Relaxed point defects in Li2ZnSiSe2S2 (Pmn21)

Each is one defect in a periodic cell, named by the atoms that it adds and removes. Nearby atoms may have rearranged, and its site needn't be the most stable one. Unless it was free, the lattice is the bulk crystal's, which may come from another functional.

P in place of one S atom (Li16PS15Se16Si8Zn8, charge +1), relaxed in r2SCAN:
64
Lattice="7.6294 7.0308 -6.2793 7.6294 -7.0308 -6.2793 -7.6294 7.0308 -6.2793" pbc="T T T"
S 7.699 6.087 -16.414
Li 5.733 4.993 -15.672
Zn 3.78 7.914 -15.659
Li 9.528 4.713 -15.557
S 7.567 1.173 -13.55
S 3.832 0.854 -13.284
S 11.425 0.866 -13.303
Se 1.992 4.742 -13.287
S 3.797 7.893 -13.307
Se 2.002 11.796 -13.319
Se 5.666 4.81 -13.161
Se 9.797 4.857 -12.831
Li 9.552 2.202 -12.677
Li 1.936 9.287 -12.667
Li 1.947 2.232 -12.65
Li 5.671 2.277 -12.646
Si 3.779 5.924 -12.508
Zn 0.007 13.057 -12.504
Zn 7.632 6.143 -12.434
S 11.395 -1.19 -10.4
S 3.722 -1.126 -10.364
S 3.61 5.861 -10.373
P -0.651 6.234 -10.373
S 7.653 -0.836 -10.205
Se -1.835 2.108 -10.171
Se 1.816 2.247 -10.118
Se 9.49 2.235 -10.144
Se 5.816 2.294 -10.145
S 7.583 6.099 -10.097
Se 1.748 9.233 -10.118
Se -1.909 9.596 -10.06
Li 5.747 -2.255 -9.848
Li 9.471 -2.316 -9.56
Li 1.636 4.71 -9.555
Li 9.478 4.713 -9.603
Li 5.618 4.802 -9.524
Si 0.028 1.041 -9.39
Zn 3.854 0.995 -9.45
Si 7.636 1.133 -9.412
Zn 3.757 7.935 -9.359
Si -0.199 8.262 -9.406
Zn -3.741 8.167 -9.31
Li -1.84 4.335 -9.171
Se 5.729 -2.304 -7.251
S 0.034 1.137 -7.25
S 7.646 1.157 -7.287
S 7.65 -5.922 -7.203
S 3.924 0.933 -7.086
Se 1.954 4.778 -7.012
Se 5.631 4.787 -6.991
Se -1.976 4.716 -6.768
Li 5.694 -4.797 -6.444
Si 4.116 -1.029 -6.369
Zn 7.628 -0.974 -6.392
Li 1.982 2.243 -6.421
Li -1.932 2.142 -6.325
Li 5.759 2.316 -6.347
Si 3.796 5.914 -6.255
Zn 0.021 6.123 -6.261
Si -3.847 5.907 -6.214
S 4.771 -0.881 -4.176
Se 1.821 2.136 -3.87
Se -1.852 2.17 -3.804
Si -0.02 1.044 -3.049

P in place of one S atom (Li16PS15Se16Si8Zn8, charge +3), relaxed in r2SCAN:
64
Lattice="7.6294 7.0308 -6.2793 7.6294 -7.0308 -6.2793 -7.6294 7.0308 -6.2793" pbc="T T T"
S 7.605 6.007 -16.667
Li 5.699 4.657 -16.379
Li 9.497 4.764 -15.842
P 6.471 7.192 -13.685
S 7.75 1.147 -13.559
Se 5.824 4.972 -13.581
S 4.405 7.855 -13.487
S 3.724 0.946 -13.28
Se 2.085 4.799 -13.294
Se 9.61 5.003 -13.269
Se 2.041 11.825 -13.307
Li 9.6 2.368 -12.731
Li 5.77 1.821 -12.58
Si 3.896 5.86 -12.555
Li 1.764 9.486 -12.613
Zn -0.001 6.091 -12.521
Li 1.949 2.271 -12.255
Zn 7.992 6.257 -12.061
S 3.94 5.889 -10.463
S 3.795 -1.159 -10.397
S 11.374 -1.117 -10.428
S 7.646 -0.86 -10.207
Se -1.912 2.286 -10.247
Se 9.35 2.368 -10.177
S 0.077 6.142 -10.201
Se 5.718 2.224 -10.12
Se -1.814 9.213 -10.087
Se 1.886 9.281 -10.143
S 7.595 6.164 -9.889
Zn 11.318 1.067 -9.818
Li 9.481 -2.312 -9.594
Li -1.82 4.831 -9.564
Li 1.933 4.805 -9.57
Li 5.766 -2.14 -9.481
Si -0.332 0.851 -9.546
Se 1.57 2.083 -9.502
Li 9.564 4.814 -9.493
Si 7.599 1.104 -9.426
Li 5.741 4.67 -9.446
Zn -3.837 7.988 -9.361
Zn 3.833 7.979 -9.378
Si 0.053 8.113 -9.406
Zn 3.803 0.854 -9.291
S 7.74 1.111 -7.292
S 7.731 -5.796 -7.152
S 3.81 7.899 -7.055
Se 5.662 -2.234 -6.962
S 3.945 0.934 -6.965
Se 5.629 4.739 -6.953
Se 1.993 4.788 -7.041
Se -1.963 4.91 -7.04
Li 5.683 -4.769 -6.563
Li 2.027 2.31 -6.571
Zn 7.644 6.074 -6.457
Li 5.831 2.232 -6.337
Si 3.795 5.927 -6.285
Si -3.817 5.993 -6.252
Zn 0.068 6.103 -6.267
Si 3.904 -1.028 -6.19
Li -2.283 2.758 -5.952
S 3.842 -1.139 -4.073
Se 1.821 2.203 -3.969
Se -1.815 2.322 -3.63
Si 0.052 1.185 -2.992

P in place of one S atom (Li16PS15Se16Si8Zn8, charge +2, atomic moments summing to 0.5 μB), relaxed in r2SCAN:
64
Lattice="7.6294 7.0308 -6.2793 7.6294 -7.0308 -6.2793 -7.6294 7.0308 -6.2793" pbc="T T T"
S 7.577 6.145 -16.476
Li 5.685 4.884 -15.78
Li 9.545 5.12 -15.734
Zn 3.798 7.96 -15.678
S 7.541 1.288 -13.354
S 3.772 0.877 -13.311
S 11.409 0.883 -13.329
Se 2.066 4.712 -13.283
Se 5.705 4.751 -13.274
Se 9.67 4.755 -13.258
S 3.872 7.866 -13.322
Se 1.966 11.804 -13.185
Li 1.982 9.285 -13.112
Li 1.891 2.204 -12.669
Li 5.54 2.313 -12.557
Li 9.597 2.296 -12.561
Si 3.888 5.889 -12.561
Zn 7.668 6.071 -12.543
S 3.899 -1.14 -10.392
S 11.375 -1.139 -10.417
S 3.878 5.787 -10.415
P 0.544 6.645 -10.311
Se 1.681 8.616 -10.318
S 7.611 -0.845 -10.167
Se 1.821 2.184 -10.151
S 7.653 6.179 -10.199
Se -1.852 2.2 -10.148
Se 5.771 2.293 -10.075
Se -2.007 9.399 -10.08
Se 9.45 2.296 -10.032
Li 9.467 -2.229 -9.532
Li -2.068 4.583 -9.497
Li 2.08 4.555 -9.493
Li 5.847 4.763 -9.506
Li 9.528 4.849 -9.471
Li 5.785 -2.254 -9.443
Zn 3.827 0.944 -9.382
Si -0.02 1.079 -9.389
Si 7.593 1.126 -9.392
Zn 4.072 7.789 -9.323
Si -0.338 8.296 -9.14
S 7.6 -5.895 -7.281
S 0.002 1.125 -7.262
S 7.588 1.136 -7.254
S 3.818 0.871 -7.036
Se -1.976 4.811 -7.014
Se 1.911 4.834 -7.018
Se 5.6 4.778 -6.983
Se 5.696 -2.273 -6.874
Zn 7.728 -1.008 -6.453
Li 5.683 -4.813 -6.398
Li -1.915 2.267 -6.41
Li 1.922 2.263 -6.438
Li 5.664 2.26 -6.384
Si 3.775 5.929 -6.264
Zn 7.583 6.088 -6.269
Si 3.843 -1.083 -6.228
Si -3.818 5.936 -6.246
Zn -0.052 6.124 -6.218
S 3.862 -1.079 -4.089
Se -1.868 2.272 -3.858
Se 1.759 2.316 -3.882
Zn 3.644 0.994 -3.08
Si -0.021 1.12 -3.134

P in place of one S atom (Li40PS39Se40Si20Zn20, charge -1), relaxed in r2SCAN:
160
Lattice="15.2589 0 0 0 -14.0616 -6.2793 7.6294 7.0308 -12.5587" pbc="T T T"
S 11.45 -8.172 -16.688
S 19.064 -8.172 -16.687
S 7.628 -7.897 -16.471
S 15.257 -7.899 -16.478
Se 9.465 -4.772 -16.409
Se 13.425 -4.765 -16.409
Se 17.091 -4.765 -16.408
Se 21.05 -4.771 -16.409
Li 9.561 -2.243 -15.778
Li 13.39 -2.233 -15.81
Li 17.122 -2.233 -15.809
Li 20.947 -2.247 -15.772
Zn 11.43 -6.073 -15.695
Zn 19.084 -6.074 -15.694
Si 7.628 -5.916 -15.687
Si 15.258 -5.923 -15.691
S 15.257 -5.9 -13.557
S 7.627 -5.891 -13.548
S 15.26 1.135 -13.544
S 7.628 1.182 -13.52
Se 5.647 -9.298 -13.269
Se 9.609 -9.297 -13.27
Se 13.275 -9.301 -13.272
Se 17.241 -9.301 -13.272
S 11.443 -6.169 -13.338
S 19.073 -6.17 -13.337
Se 13.281 -2.275 -13.259
Se 17.235 -2.278 -13.259
S 19.073 0.849 -13.339
S 11.446 0.851 -13.338
Se 9.614 4.772 -13.259
Se 13.274 4.762 -13.268
Se 17.241 4.762 -13.268
Se 20.901 4.773 -13.259
Se 9.622 -2.274 -13.225
Se 20.891 -2.278 -13.225
Li 5.686 -4.794 -12.668
Li 9.569 -4.791 -12.671
Li 13.319 -4.796 -12.677
Li 17.196 -4.797 -12.676
Li 9.574 2.232 -12.681
Li 13.312 2.225 -12.685
Li 17.208 2.226 -12.685
Li 20.942 2.233 -12.682
Zn 7.628 -7.983 -12.552
Zn 15.261 -0.963 -12.556
Zn 7.624 -0.912 -12.596
Zn 15.257 6.067 -12.556
Si 11.442 -8.14 -12.546
Si 19.073 -8.142 -12.545
Zn 15.258 -7.989 -12.549
Si 11.445 -1.113 -12.534
Si 19.07 -1.114 -12.534
Si 11.443 5.926 -12.545
Si 19.072 5.927 -12.544
Zn 7.628 6.08 -12.547
S 3.815 -8.166 -10.414
S 11.441 -8.165 -10.416
S 11.458 -1.131 -10.393
S 19.056 -1.129 -10.393
S 7.628 -7.899 -10.198
S 15.258 -7.901 -10.208
S 7.628 -0.86 -10.202
S 15.259 -0.87 -10.193
Se 5.799 -11.795 -10.134
Se 9.458 -11.795 -10.135
Se 13.43 -11.795 -10.139
Se 17.087 -11.794 -10.137
Se 5.798 -4.771 -10.123
Se 9.459 -4.77 -10.124
Se 13.425 -4.768 -10.14
Se 17.093 -4.768 -10.138
Se 5.796 2.273 -10.12
Se 9.463 2.271 -10.119
Se 13.431 2.267 -10.127
Se 17.087 2.268 -10.127
Li 5.75 -2.233 -9.551
Li 5.752 -9.268 -9.533
Li 9.504 -9.267 -9.535
Li 13.381 -9.263 -9.542
Li 17.134 -9.263 -9.537
Li 13.387 -2.251 -9.53
Li 17.129 -2.251 -9.528
Li 9.504 -2.234 -9.549
Li 5.752 4.797 -9.54
Li 9.504 4.796 -9.54
Li 13.386 4.789 -9.538
Li 17.129 4.79 -9.537
Zn 3.805 -6.07 -9.395
Zn 11.452 -6.068 -9.397
Si 7.629 -5.925 -9.398
Si 15.258 -5.926 -9.398
Zn 11.443 0.963 -9.41
Zn 19.075 0.965 -9.408
Si 7.628 1.103 -9.408
Si 15.259 1.101 -9.406
S 7.628 -12.928 -7.275
S 15.258 -12.918 -7.273
S 7.629 -5.894 -7.265
S 15.259 -5.929 -7.287
S 7.629 1.131 -7.269
S 15.259 1.121 -7.271
S 3.813 -13.19 -7.053
S 11.444 -13.19 -7.053
S 3.814 -6.171 -7.054
S 11.443 -6.17 -7.056
S 3.809 0.864 -7.051
S 11.448 0.863 -7.052
Se 1.993 -9.297 -7.024
Se 5.663 -9.299 -6.998
Se 9.592 -9.3 -7.002
Se 13.26 -9.298 -7.026
Se 5.642 -2.272 -6.989
Se 9.615 -2.273 -6.989
Se 13.273 -2.283 -6.983
Se 17.243 -2.283 -6.981
Li 1.939 -11.792 -6.403
Li 5.69 -11.812 -6.403
Li 9.567 -11.812 -6.402
Li 13.317 -11.792 -6.404
Li 5.682 -4.806 -6.382
Li 9.575 -4.805 -6.382
Li 5.688 2.233 -6.403
Li 9.569 2.234 -6.404
Li 13.323 2.232 -6.402
Li 17.193 2.232 -6.4
Si 3.806 -8.16 -6.277
Si 11.448 -8.159 -6.28
Zn 7.63 -7.996 -6.266
Li 13.341 -4.838 -6.34
Li 17.174 -4.839 -6.34
Si 3.809 -1.115 -6.265
Si 11.448 -1.115 -6.266
Zn 7.629 -0.969 -6.276
Zn 15.258 -0.981 -6.266
Zn 15.251 -7.982 -6.099
S 3.85 -8.17 -4.146
S 11.403 -8.171 -4.148
S 3.817 -1.132 -4.128
S 11.441 -1.131 -4.129
S 7.628 -7.891 -3.909
S 7.629 -0.871 -3.916
S 15.259 -0.87 -3.907
P 15.252 -8.028 -3.829
Se 5.792 -4.767 -3.836
Se 9.464 -4.766 -3.836
Se 1.815 -4.724 -3.813
Se 13.439 -4.722 -3.813
Li 5.752 -2.251 -3.261
Li 9.506 -2.25 -3.261
Li 1.878 -2.245 -3.251
Li 13.379 -2.242 -3.25
Zn 3.748 -6.066 -3.159
Zn 11.506 -6.067 -3.161
Si 15.255 -6.023 -3.128
Si 7.628 -5.914 -3.126
Zn 3.811 0.965 -3.132
Zn 11.446 0.966 -3.133
Si 7.628 1.106 -3.132
Si 15.258 1.108 -3.13

P in place of one S atom (Li40PS39Se40Si20Zn20, atomic moments summing to 0.5 μB), relaxed in r2SCAN:
160
Lattice="15.2589 0 0 0 -14.0616 -6.2793 7.6294 7.0308 -12.5587" pbc="T T T"
S 11.457 -8.179 -16.69
S 19.061 -8.179 -16.689
S 7.629 -7.931 -16.466
S 15.26 -7.877 -16.477
Se 9.464 -4.82 -16.429
Se 13.423 -4.754 -16.403
Se 17.097 -4.753 -16.403
Se 21.054 -4.819 -16.43
Li 13.334 -2.209 -15.834
Li 17.19 -2.207 -15.833
Zn 11.462 -6.092 -15.688
Zn 19.058 -6.091 -15.688
Si 7.629 -5.958 -15.684
Si 15.26 -5.904 -15.685
Li 9.502 -2.399 -15.736
Li 21.013 -2.404 -15.721
S 15.259 -5.882 -13.553
S 7.629 -5.903 -13.55
S 15.26 1.138 -13.543
S 7.627 1.2 -13.506
Se 5.646 -9.295 -13.26
Se 9.614 -9.295 -13.262
Se 13.275 -9.292 -13.267
Se 17.244 -9.292 -13.266
S 11.444 -6.163 -13.336
S 19.076 -6.164 -13.335
Se 13.27 -2.257 -13.277
Se 17.249 -2.26 -13.276
S 11.439 0.869 -13.324
S 19.08 0.867 -13.325
Se 9.617 4.771 -13.263
Se 13.281 4.766 -13.268
Se 17.237 4.767 -13.269
Se 20.9 4.771 -13.263
Se 9.601 -2.256 -13.227
Se 20.917 -2.26 -13.219
Li 5.693 -4.801 -12.659
Li 9.565 -4.798 -12.665
Li 13.316 -4.782 -12.691
Li 17.203 -4.784 -12.689
Li 13.319 2.24 -12.673
Li 17.2 2.239 -12.673
Li 9.583 2.26 -12.65
Zn 15.259 -7.979 -12.563
Zn 15.261 -0.962 -12.554
Li 20.931 2.26 -12.649
Zn 15.259 6.078 -12.551
Si 11.443 -8.135 -12.541
Si 19.076 -8.136 -12.539
Zn 7.631 -7.995 -12.537
Si 11.447 -1.104 -12.533
Si 19.07 -1.105 -12.531
Zn 7.631 -0.906 -12.544
Si 11.45 5.925 -12.545
Si 19.068 5.925 -12.545
Zn 7.629 6.07 -12.545
S 3.817 -8.158 -10.405
S 11.443 -8.157 -10.406
S 11.451 -1.129 -10.399
S 19.062 -1.128 -10.397
S 7.63 -7.9 -10.18
S 15.26 -7.875 -10.215
Se 13.422 -4.746 -10.154
Se 17.099 -4.745 -10.153
S 7.629 -0.855 -10.183
S 15.258 -0.867 -10.198
Se 5.801 -11.785 -10.122
Se 9.459 -11.785 -10.123
Se 13.43 -11.794 -10.133
Se 17.09 -11.792 -10.131
Se 5.801 -4.765 -10.114
Se 9.46 -4.764 -10.118
Se 5.796 2.274 -10.108
Se 9.463 2.273 -10.109
Se 13.43 2.27 -10.126
Se 17.088 2.271 -10.125
Li 13.392 -9.26 -9.572
Li 17.127 -9.26 -9.565
Li 5.748 -9.262 -9.512
Li 9.512 -9.262 -9.513
Li 5.751 -2.231 -9.535
Li 9.505 -2.232 -9.533
Li 13.386 -2.236 -9.528
Li 17.129 -2.236 -9.525
Li 5.74 4.789 -9.526
Li 9.518 4.789 -9.527
Li 13.398 4.795 -9.535
Li 17.121 4.795 -9.533
Zn 3.804 -6.06 -9.405
Zn 11.455 -6.058 -9.407
Si 7.631 -5.924 -9.395
Si 15.26 -5.896 -9.434
Zn 11.447 0.968 -9.403
Zn 19.071 0.969 -9.401
Si 7.629 1.114 -9.39
Si 15.259 1.107 -9.407
S 7.63 -12.918 -7.266
S 15.259 -12.929 -7.272
S 7.632 -5.89 -7.26
S 15.261 -5.878 -7.312
S 7.629 1.138 -7.255
S 15.259 1.133 -7.272
S 3.82 -13.192 -7.053
S 11.441 -13.192 -7.053
S 11.461 -6.161 -7.05
Se 1.978 -9.296 -7.028
Se 5.642 -9.286 -6.955
Se 9.624 -9.287 -6.956
Se 13.288 -9.295 -7.033
S 3.8 -6.162 -7.049
Se 5.646 -2.268 -6.982
Se 9.613 -2.268 -6.982
Se 13.274 -2.267 -6.981
Se 17.245 -2.269 -6.979
S 3.814 0.867 -7.047
S 11.445 0.867 -7.05
Li 1.939 -11.816 -6.419
Li 5.69 -11.817 -6.393
Li 9.57 -11.817 -6.393
Li 13.321 -11.814 -6.42
Li 5.684 -4.798 -6.395
Li 9.579 -4.797 -6.394
Li 13.34 -4.795 -6.381
Li 17.181 -4.797 -6.38
Li 5.688 2.24 -6.39
Li 9.571 2.24 -6.391
Li 13.321 2.239 -6.402
Li 17.196 2.24 -6.399
Si 3.784 -8.14 -6.27
Si 11.482 -8.139 -6.272
Zn 7.635 -7.98 -6.257
Zn 15.264 -7.957 -6.27
Si 3.816 -1.107 -6.26
Si 11.444 -1.107 -6.261
Zn 7.63 -0.961 -6.265
Zn 15.26 -0.962 -6.272
S 3.711 -8.164 -4.126
S 11.555 -8.163 -4.128
S 3.822 -1.127 -4.124
S 11.437 -1.126 -4.126
P 15.249 -7.9 -3.95
S 7.632 -7.907 -3.9
S 7.63 -0.86 -3.909
S 15.26 -0.862 -3.916
Se 5.798 -4.78 -3.847
Se 9.462 -4.778 -3.846
Se 1.84 -4.726 -3.828
Se 13.416 -4.722 -3.828
Li 5.756 -2.244 -3.258
Li 9.503 -2.243 -3.258
Li 1.881 -2.211 -3.246
Li 13.377 -2.207 -3.246
Zn 3.804 -6.063 -3.119
Zn 11.453 -6.062 -3.121
Si 7.63 -5.929 -3.118
Si 15.257 -5.868 -3.092
Zn 3.818 0.971 -3.13
Zn 11.442 0.971 -3.13
Si 7.63 1.115 -3.122
Si 15.259 1.111 -3.129
